Relaxed surfaces of ScCu (Pm-3m)

Miller indices refer to the conventional cell with roughly a = 3.2 Å. A slab's termination, or an adsorbate's site, needn't be the most stable one. Unless it was free, the lattice is the bulk crystal's, which may come from another functional.

A (110) slab (4 Cu and 4 Sc atoms), relaxed in RPBE:
8
Lattice="3.2966 0 0 0 4.662 0 0 0 21.8931" pbc="T T F"
Sc 0 0 7.412
Cu 1.648 2.331 7.684
Cu 1.648 0 9.578
Sc 0 2.331 9.825
Sc 0 0 12.068
Cu 1.648 2.331 12.315
Cu 1.648 0 14.209
Sc 0 2.331 14.481

A (110) slab with H added as an adsorbate (8 Cu, 1 H and 8 Sc atoms), relaxed in RPBE with the first 8 atoms held:
17
Lattice="3.2966 4.662 0 -3.2966 4.662 0 0 0 21.8931" pbc="T T F"
Sc 0 0 6.162
Sc 0 4.662 6.162
Cu -1.648 2.331 6.434
Cu 1.648 2.331 6.434
Cu -1.648 4.662 8.328
Cu 1.648 4.662 8.328
Sc 0 2.331 8.575
Sc 0 6.993 8.575
Sc -0.017 4.639 10.819
Sc 0.017 9.292 10.816
Cu 1.665 6.907 11.037
Cu -1.665 6.959 11.03
Cu 1.655 4.676 12.908
Cu -1.658 4.671 13.055
Sc 0.046 2.287 13.239
Sc -0.048 6.941 13.229
H -1.649 6.079 14.262

A (110) slab with H added as an adsorbate (8 Cu, 1 H and 8 Sc atoms), relaxed in RPBE with the first 8 atoms held:
17
Lattice="3.2966 4.662 0 -3.2966 4.662 0 0 0 21.8931" pbc="T T F"
Sc 0 0 6.162
Sc 0 4.662 6.162
Cu -1.648 2.331 6.434
Cu 1.648 2.331 6.434
Cu -1.648 4.662 8.328
Cu 1.648 4.662 8.328
Sc 0 2.331 8.575
Sc 0 6.993 8.575
Sc 0 0 10.818
Sc 0 4.662 10.81
Cu 1.648 2.331 11.031
Cu -1.648 2.331 11.067
Cu -1.628 4.565 12.909
Cu 1.628 4.759 12.909
Sc 0.079 2.321 13.272
Sc -0.079 7.003 13.272
H 1.648 2.331 14.513

A (110) slab with H added as an adsorbate (8 Cu, 1 H and 8 Sc atoms), relaxed in RPBE with the first 8 atoms held:
17
Lattice="3.2966 4.662 0 -3.2966 4.662 0 0 0 21.8931" pbc="T T F"
Sc 0 0 6.162
Sc 0 4.662 6.162
Cu -1.648 2.331 6.434
Cu 1.648 2.331 6.434
Cu -1.648 4.662 8.328
Cu 1.648 4.662 8.328
Sc 0 2.331 8.575
Sc 0 6.993 8.575
Sc 0.002 4.662 10.797
Sc 3.295 4.662 10.797
Cu -1.648 2.369 11.148
Cu -1.648 6.955 11.148
Cu 1.648 4.662 12.933
Cu -1.648 4.662 12.986
Sc 0 2.331 13.29
Sc 0 6.993 13.29
H -1.648 4.662 14.573

A (110) slab with N added as an adsorbate (8 Cu, 1 N and 8 Sc atoms), relaxed in RPBE with the first 8 atoms held:
17
Lattice="3.2966 4.662 0 -3.2966 4.662 0 0 0 21.8931" pbc="T T F"
Sc 0 0 6.162
Sc 0 4.662 6.162
Cu -1.648 2.331 6.434
Cu 1.648 2.331 6.434
Cu -1.648 4.662 8.328
Cu 1.648 4.662 8.328
Sc 0 2.331 8.575
Sc 0 6.993 8.575
Sc 0 4.662 10.759
Sc 0 0 10.912
Cu -1.648 2.331 10.979
Cu 1.648 2.331 10.979
N 0 0 13.108
Cu -1.268 4.662 13.08
Cu 1.268 4.662 13.08
Sc 0 2.068 13.237
Sc 0 7.256 13.237

A (110) slab with N added as an adsorbate (8 Cu, 1 N and 8 Sc atoms), relaxed in RPBE with the first 8 atoms held:
17
Lattice="3.2966 4.662 0 -3.2966 4.662 0 0 0 21.8931" pbc="T T F"
Sc 0 0 6.162
Sc 0 4.662 6.162
Cu -1.648 2.331 6.434
Cu 1.648 2.331 6.434
Cu -1.648 4.662 8.328
Cu 1.648 4.662 8.328
Sc 0 2.331 8.575
Sc 0 6.993 8.575
Sc -3.274 4.651 10.8
Sc -0.023 4.651 10.8
Cu 1.648 6.868 10.894
Cu -1.648 6.935 11.096
Cu 1.648 4.551 12.842
Cu -1.648 4.664 13.069
Sc -0.063 2.309 13.35
Sc 0.063 6.971 13.35
N -1.648 3.065 14.164

A (110) slab (8 Cu and 8 Sc atoms), relaxed in RPBE with the first 8 atoms held:
16
Lattice="3.2966 4.662 0 -3.2966 4.662 0 0 0 21.8931" pbc="T T F"
Sc 0 0 6.162
Sc 0 4.662 6.162
Cu -1.648 2.331 6.434
Cu 1.648 2.331 6.434
Cu -1.648 4.662 8.328
Cu 1.648 4.662 8.328
Sc 0 2.331 8.575
Sc 0 6.993 8.575
Sc 0 0 10.827
Sc 0 4.662 10.808
Cu -1.648 2.331 11.062
Cu 1.648 2.331 11.062
Cu -1.602 4.662 12.957
Cu 1.602 4.662 12.957
Sc 0 2.298 13.233
Sc 0 7.026 13.233
